Relaxed structures: F-43m SiC(111)B on P63mc AlN(0001)A

4 cells of SiC(111)B on 4 of AlN(0001)A, with [1-10] along [11-20]; the film is strained by +0.8% and +0.8% in the plane and −0.1% along its normal. The learned potential PET-MAD placed the film on the substrate, for up to three pairs of terminations. DFT then relaxed up to 6 Å on each side of the interface, with the rest of the substrate held and the rest of the film rigid, and the same atoms of each slab alone.

The interface (36 Al, 36 C, 36 N and 36 Si atoms), relaxed in r2SCAN+rVV10:
144
Lattice="6.2031 0 0 -3.1016 5.3721 0 0 0 57.6" pbc="T T F"
Al 4.652 2.683 6.943
N 4.652 1.018 7.784
N -0.111 3.517 7.787
N 3.21 3.516 7.786
N 1.548 0.893 8.028
Al 1.549 4.474 8.186
Al 0.085 1.739 8.544
Al 3.015 1.738 8.544
Al -1.552 4.575 8.544
N 1.549 4.475 10.201
N -0.009 1.795 10.408
N 3.11 1.794 10.408
N -1.552 4.465 10.408
Al 4.651 0.88 10.944
Al 0.01 3.589 10.944
Al 3.088 3.586 10.942
Al 1.55 0.893 10.961
N 1.551 0.895 12.838
N 4.652 0.895 12.838
N 0 3.581 12.838
N 3.102 3.581 12.838
Al 0 1.791 13.426
Al 3.102 1.791 13.426
Al -1.551 4.477 13.426
Al 1.551 4.477 13.426
N 0 1.791 15.324
N 3.102 1.791 15.324
N -1.551 4.477 15.324
N 1.551 4.477 15.324
Al 1.551 0.895 15.912
Al 4.652 0.895 15.912
Al 0 3.581 15.912
Al 3.102 3.581 15.912
N 1.551 0.895 17.809
N 4.652 0.895 17.809
N 0 3.581 17.809
N 3.102 3.581 17.809
Al 0 1.791 18.398
Al 3.102 1.791 18.398
Al -1.551 4.477 18.398
Al 1.551 4.477 18.398
N 0 1.791 20.295
N 3.102 1.791 20.295
N -1.551 4.477 20.295
N 1.551 4.477 20.295
Al 1.551 0.895 20.884
Al 4.652 0.895 20.884
Al 0 3.581 20.884
Al 3.102 3.581 20.884
N 1.551 0.895 22.781
N 4.652 0.895 22.781
N 0 3.581 22.781
N 3.102 3.581 22.781
Al -0.001 1.791 23.376
Al 3.103 1.791 23.376
Al -1.551 4.475 23.376
Al 1.551 4.477 23.36
N 1.551 4.477 25.243
N -0.005 1.794 25.276
N 3.107 1.794 25.276
N -1.551 4.471 25.276
Al 1.551 0.896 25.867
Al 4.653 0.88 25.854
Al 0.013 3.589 25.854
Al 3.089 3.589 25.854
N 1.551 0.896 27.732
N 4.653 0.805 27.764
N 0.079 3.627 27.764
N 3.023 3.627 27.764
Al 0.027 1.776 28.413
Al 3.076 1.776 28.413
Al -1.551 4.508 28.413
Si 1.551 4.477 28.402
C 1.551 4.478 30.28
C 0.002 1.791 30.372
C 3.1 1.791 30.372
C -1.551 4.479 30.373
Si 1.55 0.897 30.973
Si 4.652 0.909 30.952
Si -0.011 3.576 30.952
Si 3.112 3.576 30.952
C 1.551 0.896 32.869
C 4.653 0.887 32.852
C 0.008 3.587 32.852
C 3.094 3.587 32.852
Si 0 0.002 33.471
Si 3.101 0.002 33.471
Si -1.551 2.687 33.46
Si 1.551 2.687 33.471
C 0 0.001 35.364
C 3.102 0.001 35.364
C -1.55 2.687 35.364
C 1.551 2.687 35.364
Si 0 1.791 35.987
Si 3.102 1.791 35.987
Si -1.55 4.478 35.987
Si 1.551 4.478 35.987
C 0 1.791 37.873
C 3.102 1.791 37.873
C -1.55 4.478 37.873
C 1.551 4.478 37.873
Si 1.551 0.896 38.497
Si 4.653 0.896 38.497
Si 0 3.582 38.497
Si 3.102 3.582 38.497
C 1.551 0.896 40.383
C 4.653 0.896 40.383
C 0 3.582 40.383
C 3.102 3.582 40.383
Si 0 0.001 41.006
Si 3.102 0.001 41.006
Si -1.55 2.687 41.006
Si 1.551 2.687 41.006
C 0 0.001 42.892
C 3.102 0.001 42.892
C -1.55 2.687 42.892
C 1.551 2.687 42.892
Si 0 1.791 43.516
Si 3.102 1.791 43.516
Si -1.55 4.478 43.516
Si 1.551 4.478 43.516
C 0 1.791 45.402
C 3.102 1.791 45.402
C -1.55 4.478 45.402
C 1.551 4.478 45.402
Si 1.551 0.896 46.025
Si 4.653 0.896 46.025
Si 0 3.582 46.025
Si 3.102 3.582 46.025
C 1.551 0.893 47.925
C 4.652 0.895 47.901
C -0.002 3.582 47.925
C 3.104 3.583 47.924
Si 1.552 2.686 48.468
Si -1.551 2.692 48.555
Si -3.095 5.369 48.555
Si -0.006 5.368 48.554
C 3.142 0.021 50.434
C 6.168 0.018 50.436
C 4.655 2.637 50.435
C 1.551 2.683 50.478
Si -0.038 1.764 50.712
Si 3.142 1.766 50.712
Si 1.553 4.522 50.712

The strained slab of F-43m SiC(111)B alone (36 C and 36 Si atoms), relaxed in r2SCAN+rVV10:
72
Lattice="6.2031 0 0 -3.1016 5.3721 0 0 0 34.56" pbc="T T F"
Si 1.553 2.689 6.676
C 0.096 1.848 7.539
C 3.01 1.848 7.539
C 1.553 4.372 7.539
C -1.549 4.48 7.628
Si 4.655 0.898 7.915
Si 1.553 0.785 8.236
Si -0.096 3.642 8.235
Si 3.202 3.641 8.235
C 4.655 0.899 9.936
C 1.553 0.909 10.102
C 0.011 3.58 10.101
C 3.095 3.58 10.102
Si 3.115 0.01 10.671
Si 6.195 0.01 10.671
Si 1.553 2.689 10.698
Si 4.655 2.677 10.671
C 0.003 0.004 12.568
C 3.104 0.004 12.568
C -1.548 2.689 12.568
C 1.554 2.689 12.568
Si 0.003 1.794 13.191
Si 3.104 1.794 13.191
Si -1.548 4.48 13.191
Si 1.554 4.48 13.191
C 0.003 1.794 15.078
C 3.104 1.794 15.078
C -1.548 4.48 15.078
C 1.554 4.48 15.078
Si 1.554 0.899 15.701
Si 4.655 0.899 15.701
Si 0.003 3.585 15.701
Si 3.104 3.585 15.701
C 1.554 0.899 17.587
C 4.655 0.899 17.587
C 0.003 3.585 17.587
C 3.104 3.585 17.587
Si 0.003 0.003 18.21
Si 3.104 0.003 18.21
Si -1.548 2.689 18.21
Si 1.554 2.689 18.21
C 0.003 0.004 20.097
C 3.104 0.004 20.097
C -1.548 2.689 20.097
C 1.554 2.689 20.097
Si 0.003 1.794 20.72
Si 3.104 1.794 20.72
Si -1.548 4.48 20.72
Si 1.554 4.48 20.72
C 0.003 1.794 22.606
C 3.104 1.794 22.606
C -1.548 4.48 22.606
C 1.554 4.48 22.606
Si 1.554 0.899 23.229
Si 4.655 0.899 23.229
Si 0.003 3.585 23.229
Si 3.104 3.585 23.229
C 1.553 0.895 25.129
C 4.654 0.898 25.105
C 0 3.585 25.129
C 3.107 3.586 25.128
Si 1.554 2.689 25.672
Si 0.009 0 25.759
Si -1.548 2.695 25.759
Si -0.003 5.37 25.758
C 3.144 0.024 27.639
C 6.171 0.02 27.64
C 4.657 2.64 27.639
C 1.554 2.686 27.683
Si -0.036 1.767 27.916
Si 3.145 1.769 27.916
Si 1.555 4.525 27.916

The interface (36 Al, 36 C, 36 N and 36 Si atoms), relaxed in r2SCAN+rVV10:
144
Lattice="6.2031 0 0 -3.1016 5.3721 0 0 0 57.6" pbc="T T F"
N 1.55 0.866 6.872
N -0.026 3.592 6.872
N 3.122 3.594 6.869
Al -1.552 4.475 7.319
Al 0.213 1.912 7.405
Al 2.885 1.915 7.404
Al 1.548 4.227 7.404
N -0.023 1.776 9.259
N 3.123 1.777 9.258
N -1.551 4.476 9.287
N 1.55 4.501 9.258
Al 1.55 0.866 9.834
Al -0.026 3.595 9.833
Al 3.126 3.595 9.834
Al 4.651 0.894 9.859
N 1.551 0.895 11.731
N 4.652 0.895 11.731
N 0 3.581 11.731
N 3.102 3.581 11.731
Al 0 1.791 12.319
Al 3.102 1.791 12.319
Al -1.551 4.477 12.319
Al 1.551 4.477 12.319
N 0 1.791 14.216
N 3.102 1.791 14.216
N -1.551 4.477 14.216
N 1.551 4.477 14.216
Al 1.551 0.895 14.805
Al 4.652 0.895 14.805
Al 0 3.581 14.805
Al 3.102 3.581 14.805
N 1.551 0.895 16.702
N 4.652 0.895 16.702
N 0 3.581 16.702
N 3.102 3.581 16.702
Al 0 1.791 17.291
Al 3.102 1.791 17.291
Al -1.551 4.477 17.291
Al 1.551 4.477 17.291
N 0 1.791 19.188
N 3.102 1.791 19.188
N -1.551 4.477 19.188
N 1.551 4.477 19.188
Al 1.551 0.895 19.777
Al 4.652 0.895 19.777
Al 0 3.581 19.777
Al 3.102 3.581 19.777
N 1.551 0.895 21.674
N 4.652 0.895 21.674
N 0 3.581 21.674
N 3.102 3.581 21.674
Al 0 1.791 22.262
Al 3.102 1.791 22.262
Al -1.551 4.477 22.262
Al 1.551 4.477 22.262
N 0 1.791 24.154
N 3.102 1.789 24.156
N -1.548 4.479 24.156
N 1.549 4.479 24.156
Al 3.102 3.582 24.745
Al 1.549 0.897 24.751
Al 4.654 0.897 24.751
Al 0 3.58 24.751
N 1.543 0.901 26.649
N 4.66 0.901 26.649
N 0 3.574 26.649
N 3.102 3.583 26.624
Al 0 1.792 27.236
Al 3.102 1.799 27.244
Al -1.557 4.475 27.244
Al 1.557 4.475 27.244
N 0 1.793 29.26
C 3.101 1.8 29.253
C -1.557 4.475 29.253
C 1.557 4.475 29.253
Si 1.573 0.884 29.839
Si 4.629 0.884 29.839
Si 0 3.61 29.839
Si 3.102 3.583 29.849
C 1.538 0.904 31.73
C 4.665 0.904 31.73
C 0 3.569 31.73
C 3.102 3.583 31.754
Si 3.102 0.002 32.333
Si 1.554 2.69 32.353
Si 4.649 2.69 32.353
Si 3.102 5.37 32.353
C 3.102 0.002 34.237
C 0.001 0.003 34.251
C -1.549 2.687 34.251
C 1.55 2.687 34.251
Si 0.001 1.793 34.857
Si 3.102 1.793 34.857
Si -1.55 4.479 34.857
Si 1.551 4.479 34.857
C 0.001 1.793 36.743
C 3.102 1.793 36.743
C -1.55 4.479 36.743
C 1.551 4.479 36.743
Si 1.551 0.897 37.366
Si 4.653 0.897 37.366
Si 0.001 3.583 37.366
Si 3.102 3.583 37.366
C 1.551 0.897 39.253
C 4.653 0.897 39.253
C 0.001 3.583 39.253
C 3.102 3.583 39.253
Si 0.001 0.002 39.876
Si 3.102 0.002 39.876
Si -1.55 2.688 39.876
Si 1.551 2.688 39.876
C 0.001 0.002 41.762
C 3.102 0.002 41.762
C -1.55 2.688 41.762
C 1.551 2.688 41.762
Si 0.001 1.793 42.385
Si 3.102 1.793 42.385
Si -1.55 4.479 42.385
Si 1.551 4.479 42.385
C 0.001 1.793 44.272
C 3.102 1.793 44.272
C -1.55 4.479 44.272
C 1.551 4.479 44.272
Si 1.551 0.897 44.895
Si 4.653 0.897 44.895
Si 0.001 3.583 44.895
Si 3.102 3.583 44.895
C 1.553 0.898 46.831
C 4.654 0.879 46.783
C 0.018 3.593 46.785
C 3.087 3.592 46.784
Si -1.549 2.687 47.271
Si 1.553 2.695 47.429
Si 0.007 5.371 47.431
Si 3.098 5.371 47.428
C -1.548 2.691 49.047
C 1.553 2.704 49.406
C 0.016 5.367 49.41
C 3.091 5.368 49.406
Si -0.058 1.83 49.857
Si 3.165 1.831 49.86
Si -1.549 4.41 49.862
Si 1.554 4.48 50.099
C -1.547 2.689 50.745

The strained slab of F-43m SiC(111)B alone (36 C and 36 Si atoms), relaxed in r2SCAN+rVV10:
72
Lattice="6.2031 0 0 -3.1016 5.3721 0 0 0 34.56" pbc="T T F"
C 3.104 1.843 6.54
C -1.591 4.455 6.541
C 1.596 4.456 6.541
Si 1.792 0.761 7.07
Si 4.416 0.761 7.071
Si 3.104 3.585 7.098
Si 0.002 3.86 7.071
C 1.529 0.913 8.961
C 4.68 0.913 8.961
C 0.002 3.556 8.962
C 3.104 3.584 9.014
Si 3.104 0.003 9.565
Si 1.564 2.695 9.584
Si 4.644 2.695 9.585
Si 3.104 5.363 9.585
C 0.003 0.008 11.482
C 3.104 0.003 11.466
C -1.544 2.687 11.483
C 1.549 2.687 11.482
Si 0.003 1.794 12.092
Si 3.104 1.794 12.092
Si -1.548 4.48 12.092
Si 1.553 4.48 12.092
C 0.003 1.794 13.979
C 3.104 1.794 13.979
C -1.548 4.48 13.979
C 1.553 4.48 13.979
Si 1.553 0.898 14.602
Si 4.655 0.898 14.602
Si 0.003 3.584 14.602
Si 3.104 3.584 14.602
C 1.553 0.898 16.488
C 4.655 0.898 16.488
C 0.003 3.584 16.488
C 3.104 3.584 16.488
Si 0.003 0.003 17.111
Si 3.104 0.003 17.111
Si -1.548 2.689 17.111
Si 1.553 2.689 17.111
C 0.003 0.003 18.998
C 3.104 0.003 18.998
C -1.548 2.689 18.998
C 1.553 2.689 18.998
Si 0.003 1.794 19.621
Si 3.104 1.794 19.621
Si -1.548 4.48 19.621
Si 1.553 4.48 19.621
C 0.003 1.794 21.507
C 3.104 1.794 21.507
C -1.548 4.48 21.507
C 1.553 4.48 21.507
Si 1.553 0.898 22.13
Si 4.655 0.898 22.13
Si 0.003 3.584 22.13
Si 3.104 3.584 22.13
C 4.656 0.88 24.019
C 0.02 3.594 24.02
C 3.089 3.593 24.019
C 1.555 0.899 24.066
Si -1.547 2.689 24.506
Si 3.111 0 24.666
Si 6.202 0 24.664
Si 1.555 2.696 24.665
C -1.546 2.692 26.282
C 1.555 2.705 26.642
C 0.018 5.368 26.645
C 3.093 5.369 26.642
Si -0.056 1.831 27.093
Si 3.167 1.832 27.095
Si -1.547 4.411 27.097
Si 1.556 4.481 27.334
C -1.545 2.69 27.98
